Relaxed structures from a DFT study of Mn on Rh's site at the coherent twin boundary on (111) in Rh (Fm-3m)

They can include metastable forms and reference structures, such as a clean host or a free molecule. Learned potentials proposed many of the starting structures, and made any amorphous part.

A guest at one site (MnRh191, net moment 2.4 μB), relaxed in r2SCAN:
192
Lattice="8.0634 -4.6554 0 0 9.3109 0 0 0 35.1183" pbc="T T T"
Rh 4.032 -2.328 -0.002
Rh 6.724 -2.335 -0.002
Mn 0 0 -0.002
Rh 2.679 0 -0.002
Rh 5.376 0 -0.002
Rh 1.34 2.32 -0.002
Rh 4.032 2.328 -0.002
Rh 6.724 2.335 -0.002
Rh 0 4.655 -0.002
Rh 2.688 4.655 -0.002
Rh 5.384 4.655 -0.002
Rh 1.34 6.99 -0.002
Rh 5.38 -3.106 2.188
Rh 1.343 -0.775 2.193
Rh 4.032 -0.779 2.192
Rh 6.722 -0.775 2.192
Rh 2.683 1.549 2.188
Rh 0 1.55 2.193
Rh 5.373 1.553 2.192
Rh 1.341 3.881 2.192
Rh 4.032 3.877 2.192
Rh 6.721 3.88 2.193
Rh 0 6.213 2.188
Rh 2.69 6.209 2.192
Rh 6.721 -3.88 4.389
Rh 2.692 -1.554 4.398
Rh 5.379 -1.553 4.388
Rh 1.343 0.775 4.389
Rh 4.029 0.773 4.388
Rh 6.719 0.78 4.388
Rh 0 3.108 4.398
Rh 2.684 3.103 4.388
Rh 5.371 3.101 4.398
Rh 1.345 5.435 4.388
Rh 4.034 5.429 4.388
Rh 0 7.76 4.389
Rh 4.031 -2.327 6.574
Rh 6.719 -2.328 6.579
Rh 0 0 6.574
Rh 2.688 0.001 6.579
Rh 5.376 0 6.578
Rh 1.345 2.327 6.579
Rh 4.033 2.328 6.574
Rh 6.72 2.327 6.579
Rh 0 4.654 6.574
Rh 2.688 4.655 6.578
Rh 5.376 4.656 6.579
Rh 1.343 6.983 6.579
Rh 5.376 -3.104 8.776
Rh 1.343 -0.776 8.777
Rh 4.032 -0.776 8.778
Rh 6.72 -0.776 8.778
Rh 0 1.551 8.777
Rh 2.688 1.552 8.776
Rh 5.376 1.552 8.778
Rh 1.344 3.879 8.778
Rh 4.032 3.88 8.778
Rh 6.72 3.88 8.777
Rh 0 6.207 8.776
Rh 2.688 6.207 8.778
Rh 4.032 -2.328 10.977
Rh 6.72 -2.328 10.978
Rh 0 0 10.977
Rh 2.688 0 10.978
Rh 5.376 0 10.976
Rh 1.344 2.328 10.978
Rh 4.032 2.328 10.977
Rh 6.719 2.328 10.978
Rh 0 4.655 10.977
Rh 2.688 4.655 10.976
Rh 5.376 4.655 10.978
Rh 1.344 6.983 10.978
Rh 6.72 -3.88 13.165
Rh 2.688 -1.552 13.165
Rh 5.376 -1.552 13.165
Rh 1.344 0.776 13.165
Rh 4.032 0.776 13.165
Rh 6.719 0.776 13.165
Rh 0 3.104 13.165
Rh 2.688 3.104 13.165
Rh 5.376 3.104 13.165
Rh 1.344 5.431 13.165
Rh 4.032 5.431 13.165
Rh 0 7.759 13.165
Rh 5.376 -3.104 15.362
Rh 1.344 -0.776 15.361
Rh 4.032 -0.776 15.361
Rh 6.72 -0.776 15.361
Rh 0 1.552 15.361
Rh 2.688 1.552 15.362
Rh 5.375 1.552 15.361
Rh 1.344 3.88 15.361
Rh 4.032 3.879 15.361
Rh 6.719 3.879 15.361
Rh 0 6.207 15.362
Rh 2.688 6.207 15.361
Rh 4.032 -2.328 17.557
Rh 6.72 -2.328 17.557
Rh 0 0 17.557
Rh 2.688 0 17.557
Rh 5.376 0 17.557
Rh 1.344 2.328 17.557
Rh 4.032 2.328 17.557
Rh 6.72 2.328 17.557
Rh 0 4.655 17.557
Rh 2.688 4.655 17.557
Rh 5.376 4.655 17.557
Rh 1.344 6.983 17.557
Rh 6.719 -3.879 19.752
Rh 2.688 -1.552 19.752
Rh 5.375 -1.552 19.752
Rh 1.344 0.776 19.752
Rh 4.032 0.776 19.752
Rh 6.72 0.776 19.752
Rh 0 3.103 19.752
Rh 2.688 3.104 19.752
Rh 5.376 3.104 19.752
Rh 1.344 5.431 19.752
Rh 4.032 5.432 19.752
Rh 0 7.759 19.752
Rh 5.376 -3.104 21.949
Rh 1.344 -0.776 21.949
Rh 4.032 -0.776 21.949
Rh 6.719 -0.776 21.949
Rh 0 1.552 21.949
Rh 2.688 1.552 21.949
Rh 5.376 1.552 21.949
Rh 1.344 3.88 21.949
Rh 4.032 3.879 21.949
Rh 6.72 3.88 21.949
Rh 0 6.207 21.949
Rh 2.688 6.207 21.949
Rh 4.032 -2.328 24.136
Rh 6.719 -2.328 24.136
Rh 0 0 24.136
Rh 2.688 0 24.136
Rh 5.376 0 24.137
Rh 1.344 2.328 24.136
Rh 4.032 2.328 24.136
Rh 6.72 2.328 24.136
Rh 0 4.656 24.136
Rh 2.688 4.655 24.137
Rh 5.376 4.656 24.136
Rh 1.344 6.983 24.136
Rh 6.72 -3.88 26.337
Rh 2.688 -1.552 26.337
Rh 5.376 -1.552 26.336
Rh 1.343 0.776 26.337
Rh 4.032 0.776 26.336
Rh 6.72 0.776 26.336
Rh 0 3.103 26.337
Rh 2.688 3.104 26.336
Rh 5.376 3.104 26.337
Rh 1.344 5.432 26.336
Rh 4.032 5.431 26.336
Rh 0 7.76 26.337
Rh 4.033 -2.328 28.54
Rh 6.72 -2.327 28.534
Rh 0 0 28.539
Rh 2.688 -0.001 28.534
Rh 5.376 0 28.536
Rh 1.343 2.328 28.534
Rh 4.031 2.327 28.54
Rh 6.719 2.328 28.534
Rh 0 4.657 28.54
Rh 2.688 4.655 28.536
Rh 5.376 4.655 28.534
Rh 1.345 6.983 28.534
Rh 5.371 -3.101 30.716
Rh 1.343 -0.775 30.725
Rh 4.029 -0.773 30.725
Rh 6.719 -0.78 30.725
Rh 0 1.55 30.725
Rh 2.692 1.554 30.716
Rh 5.379 1.553 30.725
Rh 1.345 3.876 30.725
Rh 4.034 3.882 30.725
Rh 6.721 3.88 30.725
Rh 0 6.202 30.716
Rh 2.684 6.208 30.725
Rh 6.721 -3.88 32.921
Rh 5.373 -1.553 32.922
Rh 2.683 -1.549 32.926
Rh 1.343 0.775 32.921
Rh 4.032 0.779 32.922
Rh 6.722 0.775 32.922
Rh 0 3.098 32.926
Rh 2.69 3.102 32.922
Rh 5.38 3.106 32.926
Rh 1.341 5.43 32.922
Rh 4.032 5.434 32.922
Rh 0 7.761 32.921
